Relaxed crystal structures

CsFeO2 (Ima2), relaxed in r2SCAN+U:
{"group": "Ima2", "cell": {"a": 18.127, "b": 8.308, "c": 5.975}, "sites": [["Cs", "8c", 0.0832, 0.6254, 0.066], ["Cs", "4b", 0.25, 0.1224, 0.4426], ["Fe", "8c", 0.0824, 0.1276, 0.0486], ["Fe", "4b", 0.25, 0.6257, 0.4659], ["O", "4a", 0, 0, -0.0077], ["O", "8c", 0.1667, 0.0025, 0.0066], ["O", "8c", 0.081, 0.2018, 0.344], ["O", "4b", 0.25, 0.7058, 0.1736]]}

CsFeO2 (Ima2), relaxed in HSE06:
{"group": "Ima2", "cell": {"a": 18.122, "b": 8.292, "c": 5.985}, "sites": [["Cs", "8c", 0.0834, 0.6243, 0.062], ["Cs", "4b", 0.25, 0.1221, 0.4321], ["Fe", "8c", 0.0827, 0.1271, 0.0414], ["Fe", "4b", 0.25, 0.6261, 0.4606], ["O", "4a", 0, 0, -0.0101], ["O", "8c", 0.1666, 0.001, 0.0016], ["O", "8c", 0.0819, 0.2053, 0.3333], ["O", "4b", 0.25, 0.7067, 0.1697]]}
